Relaxed structures: GaS on BiOI

In the stack, the two sheets are strained by up to about 3% to share a cell.

The stack (Bi20Ga30I20O20S30), relaxed in r2SCAN+rVV10:
120
Lattice="12.7464 0 0 0.2506 12.744 0 0 0 28.3409" pbc="T T F"
I 10.848 0.636 7.027
I 7.049 1.911 7.027
I 3.25 3.186 7.027
I 12.197 4.46 7.027
I 8.399 5.734 7.027
I 4.6 7.009 7.027
I 0.8 8.283 7.027
I 9.748 9.557 7.027
I 5.95 10.832 7.027
I 2.15 12.106 7.027
Bi 4.475 0.637 8.873
Bi 0.676 1.911 8.873
Bi 9.623 3.186 8.871
Bi 5.824 4.459 8.873
Bi 2.026 5.734 8.873
Bi 10.975 7.01 8.872
Bi 7.172 8.282 8.872
Bi 3.376 9.557 8.872
Bi 12.324 10.832 8.873
Bi 8.523 12.106 8.871
O 0 -0.001 10.072
O 6.375 0.001 10.089
O 2.575 1.273 10.086
O 8.949 1.274 10.073
O 5.15 2.548 10.072
O 11.521 2.547 10.089
O 1.351 3.824 10.072
O 7.725 3.823 10.09
O 3.925 5.099 10.087
O 10.297 5.096 10.073
O 0.125 6.369 10.088
O 6.501 6.372 10.072
O 2.701 7.646 10.072
O 9.074 7.646 10.09
O 5.275 8.923 10.088
O 11.646 8.919 10.072
O 1.476 10.192 10.087
O 7.851 10.196 10.073
O 4.05 11.469 10.072
O 10.422 11.469 10.089
Bi 10.846 0.639 11.285
Bi 7.05 1.908 11.287
Bi 3.249 3.184 11.289
Bi 12.197 4.464 11.287
Bi 8.4 5.733 11.285
Bi 4.597 7.004 11.289
Bi 0.803 8.288 11.288
Bi 9.748 9.558 11.284
Bi 5.948 10.827 11.288
Bi 2.153 12.109 11.288
I 4.462 0.64 13.126
I 0.69 1.906 13.117
I 9.622 3.179 13.135
I 5.813 4.471 13.12
I 2.035 5.736 13.128
I 10.974 6.991 13.124
I 7.17 8.3 13.124
I 3.373 9.559 13.132
I 12.331 10.816 13.114
I 8.523 12.116 13.134
S 5.704 0.445 16.736
S 9.111 1.296 16.727
S 12.512 2.155 16.745
S 3.196 2.995 16.712
S 6.619 3.84 16.745
S 10.021 4.706 16.729
S 0.69 5.543 16.732
S 4.115 6.399 16.715
S 7.524 7.241 16.738
S 10.944 8.1 16.741
S 1.606 8.941 16.721
S 5.029 9.801 16.724
S 8.447 10.634 16.731
S 11.856 11.499 16.748
S 2.521 12.347 16.712
Ga 0.313 0.183 17.828
Ga 3.733 1.018 17.816
Ga 7.153 1.867 17.832
Ga 10.546 2.732 17.828
Ga 1.239 3.568 17.823
Ga 4.646 4.422 17.818
Ga 8.061 5.276 17.833
Ga 11.48 6.118 17.828
Ga 2.15 6.969 17.818
Ga 5.556 7.827 17.823
Ga 8.982 8.664 17.83
Ga 12.399 9.521 17.829
Ga 3.057 10.375 17.816
Ga 6.488 11.211 17.827
Ga 9.891 12.07 17.829
Ga 0.308 0.181 20.26
Ga 3.733 1.019 20.257
Ga 7.149 1.873 20.262
Ga 10.55 2.73 20.261
Ga 1.236 3.568 20.259
Ga 4.648 4.423 20.257
Ga 8.056 5.278 20.263
Ga 11.48 6.118 20.262
Ga 2.15 6.971 20.257
Ga 5.555 7.827 20.259
Ga 8.981 8.666 20.262
Ga 12.397 9.521 20.261
Ga 3.056 10.376 20.256
Ga 6.484 11.214 20.261
Ga 9.895 12.07 20.261
S 5.694 0.448 21.353
S 9.109 1.298 21.36
S 12.518 2.154 21.353
S 3.197 2.996 21.354
S 6.608 3.847 21.355
S 10.02 4.702 21.359
S 0.697 5.546 21.353
S 4.11 6.395 21.355
S 7.519 7.25 21.356
S 10.944 8.096 21.356
S 1.613 8.944 21.355
S 5.02 9.799 21.354
S 8.445 10.643 21.357
S 11.858 11.495 21.355
S 2.523 12.347 21.355
